Relaxed structures from a DFT study of CO adsorbed on bare α-quartz SiO2(0001), closed by siloxane bridges

They can include metastable forms and reference structures, such as a clean host or a free molecule. Learned potentials proposed many of the starting structures, and made any amorphous part.

A slab (CH14O78Si35), relaxed in r2SCAN+rVV10 with the first 56 atoms held:
128
Lattice="12.8783 0 0 -6.4392 11.153 0 0 0 25" pbc="T T F"
O 4.898 0.035 5
H 0.004 0.703 5.009
O 0.299 1.628 5
H 8.283 2.296 5.009
O 8.578 3.221 5
H 3.683 3.89 5.009
O 3.978 4.815 5
H -0.916 5.483 5.009
O -0.621 6.408 5
H 7.363 7.076 5.009
O 7.658 8.001 5
H 2.764 8.669 5.009
O 3.058 9.595 5
H -1.836 10.263 5.009
H 6.634 0.006 5.192
H 2.035 1.599 5.192
H 10.314 3.192 5.192
H 5.714 4.786 5.192
H 1.115 6.379 5.192
H -3.485 7.972 5.192
H 4.794 9.565 5.192
O 7.541 0.274 5.441
O 2.942 1.867 5.441
O -1.658 3.46 5.441
O 6.621 5.053 5.441
O 2.022 6.647 5.441
O -2.578 8.24 5.441
O 5.701 9.833 5.441
Si 4.106 0.968 6.098
Si -0.493 2.562 6.098
Si 7.786 4.155 6.098
Si 3.187 5.748 6.098
Si -1.413 7.341 6.098
Si 6.866 8.935 6.098
Si 2.267 10.528 6.098
O 9.677 0.513 6.697
O 5.077 2.107 6.697
O 0.478 3.7 6.697
O 8.757 5.293 6.697
O 4.157 6.887 6.697
O -0.442 8.48 6.697
O -5.042 10.073 6.697
O -0.869 1.538 7.291
O 7.41 3.131 7.291
O 2.81 4.724 7.291
O -1.789 6.317 7.291
O 6.49 7.911 7.291
O 1.891 9.504 7.291
O -2.709 11.097 7.291
Si 10.744 0.739 7.89
Si 6.144 2.333 7.89
Si 1.545 3.926 7.89
Si -3.054 5.519 7.89
Si 5.224 7.113 7.89
Si 0.625 8.706 7.89
Si -3.974 10.299 7.89
O 6.544 0.881 8.458
O 1.945 2.473 8.456
O 10.224 4.067 8.458
O 5.625 5.661 8.457
O 1.024 7.254 8.458
O -3.574 8.847 8.458
O 4.705 10.44 8.458
O 10.154 1.574 9.134
O 5.553 3.168 9.133
O 0.955 4.761 9.134
O -3.645 6.354 9.133
O 4.632 7.947 9.133
O 0.035 9.542 9.134
O -4.565 11.134 9.134
Si 1.862 1.482 9.718
Si 10.141 3.074 9.719
Si 5.542 4.668 9.719
Si 0.942 6.261 9.719
Si -3.657 7.854 9.719
Si 4.62 9.447 9.719
Si 0.023 11.041 9.719
O 7.705 0.243 10.69
O 0.551 1.589 10.668
O 3.106 1.838 10.687
O 8.829 3.18 10.669
O -1.494 3.429 10.69
O 4.23 4.774 10.668
O 6.785 5.022 10.689
O -0.37 6.366 10.669
O 2.185 6.616 10.69
O 7.908 7.96 10.668
O -2.415 8.208 10.691
O 3.309 9.554 10.669
O 5.864 9.799 10.689
O -1.289 11.147 10.669
Si 7.832 0.319 12.305
Si 0.508 1.433 12.293
Si 3.232 1.913 12.302
Si 8.787 3.026 12.294
Si -1.367 3.504 12.305
Si 4.187 4.621 12.293
Si 6.912 5.098 12.304
Si -0.412 6.213 12.294
Si 2.312 6.692 12.305
Si 7.866 7.806 12.292
Si -2.286 8.284 12.306
Si 3.267 9.4 12.294
Si 5.991 9.878 12.304
Si -1.331 10.993 12.294
O 8.863 1.475 12.708
O 4.264 3.069 12.707
O -0.336 4.661 12.708
O 7.943 6.255 12.707
O 3.344 7.849 12.708
O -1.255 9.441 12.706
O -5.853 11.034 12.702
O 3.76 0.496 12.852
O 6.378 0.599 12.935
O -0.838 2.088 12.855
O 1.78 2.19 12.935
O 7.44 3.682 12.855
O 10.058 3.784 12.935
O 2.841 5.276 12.855
O 5.458 5.378 12.935
O -1.76 6.868 12.856
O 0.858 6.971 12.935
O 6.521 8.463 12.857
O -3.742 8.565 12.934
O 1.92 10.055 12.856
O 4.538 10.158 12.934
C -3.45 10.298 15.574
O -4.497 10.714 15.568

A slab (CH14O78Si35), relaxed in r2SCAN+rVV10 with the first 56 atoms held:
128
Lattice="12.8783 0 0 -6.4392 11.153 0 0 0 25" pbc="T T F"
O 4.898 0.035 5
H 0.004 0.703 5.009
O 0.299 1.628 5
H 8.283 2.296 5.009
O 8.578 3.221 5
H 3.683 3.89 5.009
O 3.978 4.815 5
H -0.916 5.483 5.009
O -0.621 6.408 5
H 7.363 7.076 5.009
O 7.658 8.001 5
H 2.764 8.669 5.009
O 3.058 9.595 5
H -1.836 10.263 5.009
H 6.634 0.006 5.192
H 2.035 1.599 5.192
H 10.314 3.192 5.192
H 5.714 4.786 5.192
H 1.115 6.379 5.192
H -3.485 7.972 5.192
H 4.794 9.565 5.192
O 7.541 0.274 5.441
O 2.942 1.867 5.441
O -1.658 3.46 5.441
O 6.621 5.053 5.441
O 2.022 6.647 5.441
O -2.578 8.24 5.441
O 5.701 9.833 5.441
Si 4.106 0.968 6.098
Si -0.493 2.562 6.098
Si 7.786 4.155 6.098
Si 3.187 5.748 6.098
Si -1.413 7.341 6.098
Si 6.866 8.935 6.098
Si 2.267 10.528 6.098
O 9.677 0.513 6.697
O 5.077 2.107 6.697
O 0.478 3.7 6.697
O 8.757 5.293 6.697
O 4.157 6.887 6.697
O -0.442 8.48 6.697
O -5.042 10.073 6.697
O -0.869 1.538 7.291
O 7.41 3.131 7.291
O 2.81 4.724 7.291
O -1.789 6.317 7.291
O 6.49 7.911 7.291
O 1.891 9.504 7.291
O -2.709 11.097 7.291
Si 10.744 0.739 7.89
Si 6.144 2.333 7.89
Si 1.545 3.926 7.89
Si -3.054 5.519 7.89
Si 5.224 7.113 7.89
Si 0.625 8.706 7.89
Si -3.974 10.299 7.89
O 6.543 0.88 8.456
O 1.945 2.473 8.456
O 10.223 4.066 8.456
O 5.623 5.66 8.456
O 1.026 7.253 8.454
O -3.575 8.846 8.456
O 4.705 10.44 8.456
O 10.153 1.574 9.134
O 5.554 3.168 9.134
O 0.955 4.761 9.134
O -3.644 6.354 9.134
O 4.634 7.947 9.134
O 0.036 9.54 9.135
O -4.563 11.134 9.134
Si 1.862 1.481 9.718
Si 10.14 3.074 9.718
Si 5.541 4.668 9.718
Si 0.942 6.262 9.716
Si -3.658 7.854 9.718
Si 4.621 9.448 9.718
Si 0.022 11.041 9.718
O 7.704 0.244 10.689
O 0.55 1.586 10.667
O 3.105 1.837 10.689
O 8.828 3.18 10.667
O -1.495 3.43 10.688
O 4.229 4.772 10.667
O 6.785 5.024 10.688
O -0.371 6.37 10.664
O 2.184 6.619 10.687
O 7.908 7.959 10.668
O -2.415 8.211 10.688
O 3.308 9.554 10.668
O 5.865 9.802 10.689
O -1.291 11.145 10.668
Si 7.83 0.32 12.304
Si 0.505 1.432 12.291
Si 3.231 1.912 12.304
Si 8.786 3.027 12.293
Si -1.369 3.504 12.304
Si 4.186 4.62 12.292
Si 6.91 5.098 12.304
Si -0.414 6.214 12.288
Si 2.311 6.692 12.302
Si 7.866 7.806 12.293
Si -2.289 8.285 12.303
Si 3.266 9.4 12.293
Si 5.991 9.877 12.304
Si -1.333 10.993 12.293
O 8.862 1.476 12.707
O 4.26 3.069 12.71
O -0.334 4.662 12.7
O 7.942 6.255 12.707
O 3.341 7.849 12.707
O -1.257 9.441 12.708
O -5.856 11.034 12.707
O -0.843 2.086 12.849
O 2.837 5.275 12.849
O 3.759 0.495 12.854
O 6.376 0.598 12.934
O 1.776 2.19 12.934
O 7.438 3.682 12.854
O 10.056 3.787 12.933
O 5.456 5.378 12.933
O -1.76 6.867 12.852
O 0.856 6.969 12.933
O 6.519 8.461 12.854
O -3.742 8.564 12.934
O 1.919 10.056 12.854
O 4.537 10.158 12.934
C 0.705 3.761 15.541
O 1.687 4.303 15.643

A slab (CH14O78Si35), relaxed in r2SCAN+rVV10 with the first 56 atoms held:
128
Lattice="12.8783 0 0 -6.4392 11.153 0 0 0 25" pbc="T T F"
O 4.898 0.035 5
H 0.004 0.703 5.009
O 0.299 1.628 5
H 8.283 2.296 5.009
O 8.578 3.221 5
H 3.683 3.89 5.009
O 3.978 4.815 5
H -0.916 5.483 5.009
O -0.621 6.408 5
H 7.363 7.076 5.009
O 7.658 8.001 5
H 2.764 8.669 5.009
O 3.058 9.595 5
H -1.836 10.263 5.009
H 6.634 0.006 5.192
H 2.035 1.599 5.192
H 10.314 3.192 5.192
H 5.714 4.786 5.192
H 1.115 6.379 5.192
H -3.485 7.972 5.192
H 4.794 9.565 5.192
O 7.541 0.274 5.441
O 2.942 1.867 5.441
O -1.658 3.46 5.441
O 6.621 5.053 5.441
O 2.022 6.647 5.441
O -2.578 8.24 5.441
O 5.701 9.833 5.441
Si 4.106 0.968 6.098
Si -0.493 2.562 6.098
Si 7.786 4.155 6.098
Si 3.187 5.748 6.098
Si -1.413 7.341 6.098
Si 6.866 8.935 6.098
Si 2.267 10.528 6.098
O 9.677 0.513 6.697
O 5.077 2.107 6.697
O 0.478 3.7 6.697
O 8.757 5.293 6.697
O 4.157 6.887 6.697
O -0.442 8.48 6.697
O -5.042 10.073 6.697
O -0.869 1.538 7.291
O 7.41 3.131 7.291
O 2.81 4.724 7.291
O -1.789 6.317 7.291
O 6.49 7.911 7.291
O 1.891 9.504 7.291
O -2.709 11.097 7.291
Si 10.744 0.739 7.89
Si 6.144 2.333 7.89
Si 1.545 3.926 7.89
Si -3.054 5.519 7.89
Si 5.224 7.113 7.89
Si 0.625 8.706 7.89
Si -3.974 10.299 7.89
O 6.543 0.88 8.457
O 1.945 2.473 8.456
O 10.224 4.067 8.457
O 5.624 5.66 8.457
O 1.025 7.253 8.455
O -3.575 8.846 8.457
O 4.705 10.44 8.457
O 10.153 1.574 9.134
O 5.554 3.168 9.134
O 0.955 4.761 9.134
O -3.644 6.354 9.134
O 4.633 7.947 9.134
O 0.035 9.54 9.134
O -4.564 11.134 9.134
Si 1.862 1.481 9.717
Si 10.141 3.074 9.719
Si 5.541 4.668 9.718
Si 0.942 6.262 9.717
Si -3.658 7.854 9.718
Si 4.621 9.448 9.718
Si 0.022 11.041 9.719
O 7.704 0.244 10.689
O 0.549 1.586 10.666
O 3.105 1.837 10.688
O 8.828 3.18 10.668
O -1.495 3.43 10.69
O 4.228 4.772 10.668
O 6.784 5.024 10.689
O -0.371 6.369 10.665
O 2.184 6.619 10.687
O 7.908 7.959 10.668
O -2.415 8.21 10.689
O 3.309 9.553 10.668
O 5.865 9.801 10.689
O -1.291 11.145 10.668
Si 7.83 0.319 12.304
Si 0.504 1.431 12.29
Si 3.231 1.911 12.303
Si 8.786 3.027 12.293
Si -1.369 3.504 12.305
Si 4.185 4.62 12.293
Si 6.91 5.098 12.304
Si -0.414 6.213 12.29
Si 2.311 6.693 12.302
Si 7.866 7.806 12.293
Si -2.288 8.284 12.304
Si 3.266 9.4 12.293
Si 5.991 9.877 12.304
Si -1.333 10.992 12.293
O 8.862 1.476 12.708
O 4.26 3.068 12.71
O -0.334 4.661 12.702
O 7.942 6.254 12.708
O 3.342 7.849 12.707
O -1.257 9.441 12.708
O -5.855 11.033 12.706
O 2.837 5.275 12.85
O 3.759 0.495 12.854
O 6.376 0.598 12.934
O -0.842 2.085 12.851
O 1.776 2.19 12.932
O 7.438 3.682 12.854
O 10.056 3.786 12.934
O 5.456 5.378 12.934
O -1.76 6.867 12.853
O 0.857 6.969 12.934
O 6.519 8.461 12.855
O -3.742 8.563 12.934
O 1.919 10.056 12.854
O 4.537 10.158 12.934
C 0.861 3.738 15.559
O 1.911 4.132 15.651
